Relaxed structures from a DFT study of CCHCCHC adsorbed on Rh(111)

They can include metastable forms and reference structures, such as a clean host or a free molecule. Learned potentials proposed many of the starting structures, and made any amorphous part.

A slab (C5H2Rh64), relaxed in rev-vdW-DF2 with the first 32 atoms held:
71
Lattice="10.7803 0 0 -5.3901 9.336 0 0 0 22.5" pbc="T T F"
Rh 0 1.556 6
Rh 2.695 1.556 6
Rh 5.39 1.556 6
Rh 8.085 1.556 6
Rh -1.347 3.89 6
Rh 1.347 3.89 6
Rh 4.043 3.89 6
Rh 6.738 3.89 6
Rh -2.695 6.224 6
Rh 0 6.224 6
Rh 2.695 6.224 6
Rh 5.39 6.224 6
Rh -4.043 8.558 6
Rh -1.348 8.558 6
Rh 1.348 8.558 6
Rh 4.043 8.558 6
Rh 1.347 0.778 8.2
Rh 4.043 0.778 8.2
Rh 6.738 0.778 8.2
Rh 9.433 0.778 8.2
Rh 0 3.112 8.2
Rh 2.695 3.112 8.2
Rh 5.39 3.112 8.2
Rh 8.085 3.112 8.2
Rh -1.347 5.446 8.2
Rh 1.347 5.446 8.2
Rh 4.043 5.446 8.2
Rh 6.738 5.446 8.2
Rh -2.695 7.78 8.2
Rh 0 7.78 8.2
Rh 2.695 7.78 8.2
Rh 5.39 7.78 8.2
Rh 4.042 7.008 10.346
Rh 1.335 2.337 10.36
Rh 4.036 2.329 10.355
Rh 6.74 2.336 10.363
Rh -1.354 2.352 10.375
Rh -2.694 4.697 10.385
Rh -0.005 4.697 10.392
Rh 2.688 4.665 10.359
Rh 5.397 4.666 10.358
Rh -4.033 7.008 10.359
Rh -1.351 6.999 10.414
Rh 1.328 7.006 10.359
Rh -2.682 9.32 10.355
Rh -0.013 9.324 10.352
Rh 2.688 9.323 10.373
Rh 5.393 9.326 10.373
Rh -0.02 1.591 12.536
Rh 2.679 1.561 12.531
Rh 5.386 1.562 12.537
Rh 8.089 1.586 12.542
Rh 4.044 3.835 12.516
Rh 1.341 3.858 12.525
Rh 6.742 3.86 12.522
Rh 2.723 6.141 12.527
Rh 5.357 6.143 12.528
Rh -1.358 8.609 12.527
Rh -1.354 3.962 12.558
Rh -4.067 8.65 12.602
Rh 1.35 8.647 12.6
Rh 4.031 8.623 12.611
Rh -2.732 6.259 12.771
Rh 0.027 6.261 12.763
C 1.558 7.147 13.826
C 6.521 7.15 13.83
C 4.039 7.357 14.174
C 2.748 6.808 14.593
C 5.329 6.813 14.597
H 2.695 6.083 15.417
H 5.381 6.089 15.422

A slab (C5H2Rh64), relaxed in rev-vdW-DF2 with the first 32 atoms held:
71
Lattice="10.7803 0 0 -5.3901 9.336 0 0 0 22.5" pbc="T T F"
Rh 0 1.556 6
Rh 2.695 1.556 6
Rh 5.39 1.556 6
Rh 8.085 1.556 6
Rh -1.347 3.89 6
Rh 1.347 3.89 6
Rh 4.043 3.89 6
Rh 6.738 3.89 6
Rh -2.695 6.224 6
Rh 0 6.224 6
Rh 2.695 6.224 6
Rh 5.39 6.224 6
Rh -4.043 8.558 6
Rh -1.348 8.558 6
Rh 1.348 8.558 6
Rh 4.043 8.558 6
Rh 1.347 0.778 8.2
Rh 4.043 0.778 8.2
Rh 6.738 0.778 8.2
Rh 9.433 0.778 8.2
Rh 0 3.112 8.2
Rh 2.695 3.112 8.2
Rh 5.39 3.112 8.2
Rh 8.085 3.112 8.2
Rh -1.347 5.446 8.2
Rh 1.347 5.446 8.2
Rh 4.043 5.446 8.2
Rh 6.738 5.446 8.2
Rh -2.695 7.78 8.2
Rh 0 7.78 8.2
Rh 2.695 7.78 8.2
Rh 5.39 7.78 8.2
Rh 2.695 0.014 10.361
Rh 8.087 0.003 10.368
Rh 10.774 0.009 10.36
Rh -1.348 2.34 10.366
Rh 1.337 2.349 10.376
Rh 4.033 2.345 10.369
Rh 6.738 2.337 10.363
Rh -2.687 4.667 10.387
Rh 0.002 4.672 10.376
Rh 2.68 4.677 10.37
Rh 5.386 4.678 10.362
Rh -4.04 7.008 10.358
Rh -1.342 7 10.381
Rh 1.348 7.009 10.352
Rh 4.042 7.018 10.351
Rh 0 9.331 10.367
Rh 2.728 1.569 12.544
Rh 5.384 1.574 12.534
Rh 8.043 1.562 12.537
Rh 4.041 3.894 12.545
Rh 6.711 3.904 12.531
Rh -2.74 6.25 12.532
Rh 5.395 6.239 12.534
Rh -4.044 8.57 12.525
Rh -1.395 8.598 12.526
Rh 4.075 8.59 12.52
Rh 0.011 1.486 12.613
Rh -1.428 3.93 12.646
Rh 2.786 6.206 12.575
Rh -0.072 6.286 12.621
Rh 1.355 8.644 12.639
Rh 1.371 3.931 12.734
C -0.084 2.912 13.835
C 1.51 7.071 13.771
C 0.481 5.001 14.278
C -0.446 3.974 14.699
C 0.706 6.338 14.703
H 0.183 6.8 15.549
H -1.077 3.949 15.595

A slab (C5H2Rh64), relaxed in rev-vdW-DF2 with the first 32 atoms held:
71
Lattice="10.7803 0 0 -5.3901 9.336 0 0 0 22.5" pbc="T T F"
Rh 0 1.556 6
Rh 2.695 1.556 6
Rh 5.39 1.556 6
Rh 8.085 1.556 6
Rh -1.347 3.89 6
Rh 1.347 3.89 6
Rh 4.043 3.89 6
Rh 6.738 3.89 6
Rh -2.695 6.224 6
Rh 0 6.224 6
Rh 2.695 6.224 6
Rh 5.39 6.224 6
Rh -4.043 8.558 6
Rh -1.348 8.558 6
Rh 1.348 8.558 6
Rh 4.043 8.558 6
Rh 1.347 0.778 8.2
Rh 4.043 0.778 8.2
Rh 6.738 0.778 8.2
Rh 9.433 0.778 8.2
Rh 0 3.112 8.2
Rh 2.695 3.112 8.2
Rh 5.39 3.112 8.2
Rh 8.085 3.112 8.2
Rh -1.347 5.446 8.2
Rh 1.347 5.446 8.2
Rh 4.043 5.446 8.2
Rh 6.738 5.446 8.2
Rh -2.695 7.78 8.2
Rh 0 7.78 8.2
Rh 2.695 7.78 8.2
Rh 5.39 7.78 8.2
Rh -2.695 4.668 10.346
Rh 2.693 4.676 10.35
Rh 5.381 9.334 10.35
Rh 5.375 0.009 10.414
Rh 1.355 2.329 10.365
Rh 4.048 2.335 10.387
Rh 6.727 2.322 10.376
Rh 9.424 2.329 10.36
Rh 0 4.678 10.36
Rh 5.382 4.675 10.352
Rh -1.343 7.017 10.376
Rh 1.347 7.016 10.37
Rh 4.045 7 10.363
Rh 6.728 7.005 10.352
Rh -2.693 9.331 10.387
Rh 2.683 9.329 10.37
Rh 0.006 1.538 12.53
Rh 8.132 1.504 12.539
Rh 2.665 1.573 12.542
Rh 6.859 3.849 12.539
Rh -1.279 3.851 12.518
Rh 1.366 3.894 12.53
Rh -2.599 6.14 12.539
Rh 0.068 6.21 12.539
Rh 2.716 6.229 12.526
Rh 4.049 8.538 12.526
Rh 4 3.896 12.619
Rh 5.375 6.233 12.611
Rh -4.07 8.592 12.619
Rh 1.311 8.579 12.551
Rh 5.384 1.591 12.767
Rh -1.382 8.545 12.767
C 5.396 3.354 13.853
C -2.903 7.653 13.854
C 6.483 5.592 14.17
C 6.301 4.205 14.604
C -3.187 6.443 14.604
H 6.894 3.802 15.437
H -2.541 6.131 15.436

A slab (C5H2Rh64), relaxed in rev-vdW-DF2 with the first 32 atoms held:
71
Lattice="10.7803 0 0 -5.3901 9.336 0 0 0 22.5" pbc="T T F"
Rh 0 1.556 6
Rh 2.695 1.556 6
Rh 5.39 1.556 6
Rh 8.085 1.556 6
Rh -1.347 3.89 6
Rh 1.347 3.89 6
Rh 4.043 3.89 6
Rh 6.738 3.89 6
Rh -2.695 6.224 6
Rh 0 6.224 6
Rh 2.695 6.224 6
Rh 5.39 6.224 6
Rh -4.043 8.558 6
Rh -1.348 8.558 6
Rh 1.348 8.558 6
Rh 4.043 8.558 6
Rh 1.347 0.778 8.2
Rh 4.043 0.778 8.2
Rh 6.738 0.778 8.2
Rh 9.433 0.778 8.2
Rh 0 3.112 8.2
Rh 2.695 3.112 8.2
Rh 5.39 3.112 8.2
Rh 8.085 3.112 8.2
Rh -1.347 5.446 8.2
Rh 1.347 5.446 8.2
Rh 4.043 5.446 8.2
Rh 6.738 5.446 8.2
Rh -2.695 7.78 8.2
Rh 0 7.78 8.2
Rh 2.695 7.78 8.2
Rh 5.39 7.78 8.2
Rh 6.719 2.322 10.344
Rh 8.082 4.664 10.348
Rh 2.693 -0.001 10.377
Rh 10.777 0.002 10.357
Rh 1.347 2.346 10.376
Rh 4.045 2.348 10.382
Rh 9.425 2.339 10.355
Rh -0.005 4.687 10.388
Rh 2.706 4.671 10.385
Rh 5.386 4.666 10.356
Rh -4.045 7.01 10.355
Rh -1.343 7.011 10.36
Rh 1.342 6.995 10.37
Rh 4.042 6.995 10.387
Rh -0.009 9.334 10.366
Rh 2.681 9.327 10.363
Rh 5.371 1.514 12.534
Rh 8.074 1.546 12.534
Rh -0.011 1.572 12.526
Rh 2.698 1.59 12.542
Rh -1.342 3.843 12.525
Rh -2.767 6.187 12.539
Rh 2.634 6.254 12.549
Rh -4.097 8.633 12.528
Rh 1.349 8.572 12.53
Rh 4.012 8.59 12.531
Rh 6.79 3.82 12.567
Rh 1.353 3.904 12.551
Rh 5.358 6.309 12.596
Rh 4.042 3.908 12.714
Rh -0.034 6.216 12.694
Rh -1.388 8.587 12.65
C 5.533 4.692 13.795
C -1.444 7.021 13.868
C -3.402 6.16 14.457
C 6.023 5.728 14.68
C -2.283 6.731 15.025
H 5.442 6.082 15.542
H -2.043 6.909 16.08

A slab (C5H2Rh64), relaxed in rev-vdW-DF2 with the first 32 atoms held:
71
Lattice="10.7803 0 0 -5.3901 9.336 0 0 0 22.5" pbc="T T F"
Rh 0 1.556 6
Rh 2.695 1.556 6
Rh 5.39 1.556 6
Rh 8.085 1.556 6
Rh -1.347 3.89 6
Rh 1.347 3.89 6
Rh 4.043 3.89 6
Rh 6.738 3.89 6
Rh -2.695 6.224 6
Rh 0 6.224 6
Rh 2.695 6.224 6
Rh 5.39 6.224 6
Rh -4.043 8.558 6
Rh -1.348 8.558 6
Rh 1.348 8.558 6
Rh 4.043 8.558 6
Rh 1.347 0.778 8.2
Rh 4.043 0.778 8.2
Rh 6.738 0.778 8.2
Rh 9.433 0.778 8.2
Rh 0 3.112 8.2
Rh 2.695 3.112 8.2
Rh 5.39 3.112 8.2
Rh 8.085 3.112 8.2
Rh -1.347 5.446 8.2
Rh 1.347 5.446 8.2
Rh 4.043 5.446 8.2
Rh 6.738 5.446 8.2
Rh -2.695 7.78 8.2
Rh 0 7.78 8.2
Rh 2.695 7.78 8.2
Rh 5.39 7.78 8.2
Rh 6.741 2.345 10.341
Rh -0.007 4.682 10.345
Rh 0 0.011 10.363
Rh 2.696 0.011 10.384
Rh 5.382 0.004 10.359
Rh 8.08 0.002 10.358
Rh -1.346 2.344 10.357
Rh 1.372 2.334 10.404
Rh 4.049 2.336 10.38
Rh 2.686 4.669 10.356
Rh 5.364 4.656 10.408
Rh 8.07 4.676 10.36
Rh -1.351 7.008 10.357
Rh 1.335 7 10.361
Rh 4.035 6.989 10.368
Rh 6.724 7.014 10.363
Rh -0.055 1.568 12.541
Rh 8.072 1.562 12.523
Rh -1.39 3.903 12.533
Rh 6.741 3.876 12.53
Rh -2.717 6.242 12.521
Rh 5.413 6.239 12.528
Rh -0.059 6.254 12.523
Rh -4.09 8.558 12.531
Rh 1.382 8.555 12.538
Rh 4.042 8.57 12.528
Rh 5.452 1.524 12.583
Rh 1.217 3.899 12.563
Rh 2.676 6.327 12.605
Rh -1.34 8.498 12.635
Rh 2.595 1.583 12.746
Rh 4.09 3.898 12.729
C 4.187 0.669 13.821
C 2.464 4.817 13.762
C 3.312 2.744 14.355
C 3.502 1.426 14.81
C 3.137 4.072 14.775
H 3.04 1.019 15.716
H 3.592 4.497 15.676
